Relaxed structures: Fr2LuInI6

In Fr2LuInI6, a fraction x of the Fr atoms was replaced by Rb. Every composition used one cell of 10 atoms with 2 of these sites, and the atoms and the lattice relaxed.

Fr2LuInI6 (Fm-3m), relaxed in r2SCAN+D4:
{"group": "Fm-3m", "cell": {"a": 12.497}, "sites": [["Fr", "8c", 0.25, 0.25, 0.25], ["I", "24e", 0, 0, 0.2369], ["In", "4b", 0, 0, 0.5], ["Lu", "4a", 0, 0, 0]]}

FrRbLuInI6 (F-43m), relaxed in PBEsol:
{"group": "F-43m", "cell": {"a": 12.341}, "sites": [["Fr", "4c", 0.25, 0.25, 0.25], ["I", "24f", 0, 0, 0.2377], ["In", "4b", 0, 0, 0.5], ["Lu", "4a", 0, 0, 0], ["Rb", "4d", 0.25, 0.25, 0.75]]}

FrRbLuInI6 (F-43m), relaxed in r2SCAN+D4:
{"group": "F-43m", "cell": {"a": 12.469}, "sites": [["Fr", "4c", 0.25, 0.25, 0.25], ["I", "24f", 0, 0, 0.2372], ["In", "4b", 0, 0, 0.5], ["Lu", "4a", 0, 0, 0], ["Rb", "4d", 0.25, 0.25, 0.75]]}

Rb2LuInI6 (Fm-3m), relaxed in PBEsol:
{"group": "Fm-3m", "cell": {"a": 12.324}, "sites": [["I", "24e", 0, 0, 0.2379], ["In", "4b", 0, 0, 0.5], ["Lu", "4a", 0, 0, 0], ["Rb", "8c", 0.25, 0.25, 0.25]]}

Rb2LuInI6 (Fm-3m), relaxed in r2SCAN+D4:
{"group": "Fm-3m", "cell": {"a": 12.44}, "sites": [["I", "24e", 0, 0, 0.2375], ["In", "4b", 0, 0, 0.5], ["Lu", "4a", 0, 0, 0], ["Rb", "8c", 0.25, 0.25, 0.25]]}
